Relaxed structures: F-43m BeTe(110) on Fd-3m Si(100)

2 cells of BeTe(110) on 3 of Si(100), with [1-10] along [011]; the film is strained by +2.1% and −3.8% in the plane and +0.0% along its normal. The learned potential PET-MAD placed the film on the substrate, for up to three pairs of terminations. DFT then relaxed up to 6 Å on each side of the interface, with the rest of the substrate held and the rest of the film rigid, and the same atoms of each slab alone.

The interface (20 Be, 6 H, 51 Si and 20 Te atoms), relaxed in r2SCAN+rVV10:
97
Lattice="3.8403 0 0 0 11.5209 0 0 0 57.6" pbc="T T F"
H 1.923 1.66 7.283
H 1.923 5.5 7.283
H 1.923 9.34 7.283
H 1.915 3.691 8.432
H 1.915 7.531 8.432
H 1.915 11.371 8.432
Si 1.92 2.223 8.656
Si 1.92 6.063 8.656
Si 1.92 9.904 8.656
Si 3.839 1.896 9.947
Si 3.839 5.736 9.947
Si 3.839 9.576 9.947
Si 0 3.818 11.304
Si 0 7.658 11.304
Si 0 11.498 11.304
Si 1.92 0.002 12.66
Si 1.92 3.842 12.66
Si 1.92 7.683 12.66
Si 1.92 1.92 14.014
Si 1.92 5.76 14.014
Si 1.92 9.601 14.014
Si 0 1.92 15.372
Si 0 5.76 15.372
Si 0 9.601 15.372
Si 0 0 16.73
Si 0 3.84 16.73
Si 0 7.681 16.73
Si 1.92 0 18.088
Si 1.92 3.84 18.088
Si 1.92 7.681 18.088
Si 1.92 1.92 19.446
Si 1.92 5.76 19.446
Si 1.92 9.601 19.446
Si 0 1.92 20.803
Si 0 5.76 20.803
Si 0 9.601 20.803
Si 0 0 22.161
Si 0 3.84 22.161
Si 0 7.681 22.161
Si 1.92 0 23.519
Si 1.92 3.84 23.519
Si 1.92 7.681 23.519
Si 1.92 1.92 24.877
Si 1.92 5.76 24.877
Si 1.92 9.601 24.877
Si 0.018 5.727 26.232
Si 3.826 9.609 26.225
Si 0 1.94 26.267
Si 0.005 7.668 27.527
Si 3.643 0 27.609
Si 0.171 3.847 27.675
Si 1.93 7.573 28.871
Si 1.669 0.031 29.016
Si 2.133 3.868 29.087
Si 1.944 9.515 30.145
Si 2.31 1.855 30.331
Si 2.166 5.828 30.405
Be 2.823 6.958 32.25
Be 2.857 1.698 32.441
Te 0.965 8.613 32.364
Te 0.883 3.139 32.462
Te 2.9 0.08 34.249
Be 0.989 10.162 34.29
Te 2.971 5.863 34.405
Be 1.058 4.432 34.473
Be 2.932 1.474 36.295
Be 2.931 7.307 36.347
Te 1.007 8.763 36.308
Te 1.017 2.938 36.357
Te 2.937 0.093 38.316
Be 1.016 4.386 38.317
Te 2.937 5.853 38.316
Be 1.016 10.146 38.317
Be 2.936 1.506 40.312
Te 1.016 2.973 40.311
Be 2.936 7.266 40.312
Te 1.016 8.733 40.311
Te 2.937 0.093 42.307
Be 1.016 4.386 42.308
Te 2.937 5.853 42.307
Be 1.016 10.146 42.308
Be 2.936 1.506 44.303
Te 1.016 2.973 44.302
Be 2.936 7.266 44.303
Te 1.016 8.733 44.302
Te 2.938 0.104 46.295
Be 1.017 4.397 46.272
Te 2.938 5.864 46.295
Be 1.017 10.158 46.272
Be 2.938 1.5 48.339
Te 1.018 2.972 48.259
Be 2.938 7.26 48.339
Te 1.018 8.733 48.259
Be 1.017 4.811 49.758
Be 1.017 10.572 49.758
Te 2.938 0.21 50.417
Te 2.938 5.971 50.417

The strained slab of F-43m BeTe(110) alone (20 Be and 20 Te atoms), relaxed in r2SCAN+rVV10:
40
Lattice="3.8403 0 0 0 11.5209 0 0 0 32" pbc="T T F"
Te 1.036 2.991 6.892
Te 1.038 8.752 6.892
Be 2.955 1.831 7.553
Be 2.957 7.592 7.553
Be 1.038 4.281 8.969
Be 1.037 10.043 8.969
Te 2.958 5.753 9.052
Te 2.958 11.513 9.051
Be 2.957 1.418 11.037
Te 1.037 2.886 11.012
Be 2.957 7.179 11.037
Te 1.037 8.647 11.012
Be 1.036 4.287 13.008
Te 2.956 5.755 13.007
Be 1.036 10.048 13.008
Te 2.956 11.515 13.007
Be 2.956 1.407 15.003
Te 1.036 2.874 15.002
Be 2.956 7.168 15.003
Te 1.036 8.635 15.002
Be 1.036 4.287 16.999
Te 2.956 5.755 16.998
Be 1.036 10.048 16.999
Te 2.956 11.515 16.998
Be 2.956 1.407 18.994
Te 1.036 2.874 18.993
Be 2.956 7.168 18.994
Te 1.036 8.635 18.993
Te 2.958 0.005 20.986
Be 1.037 4.299 20.963
Te 2.958 5.766 20.986
Be 1.037 10.059 20.963
Te 1.038 2.874 22.95
Te 1.038 8.634 22.95
Be 2.957 1.401 23.03
Be 2.957 7.162 23.03
Be 1.036 4.713 24.449
Be 1.036 10.473 24.449
Te 2.957 0.111 25.108
Te 2.957 5.872 25.108
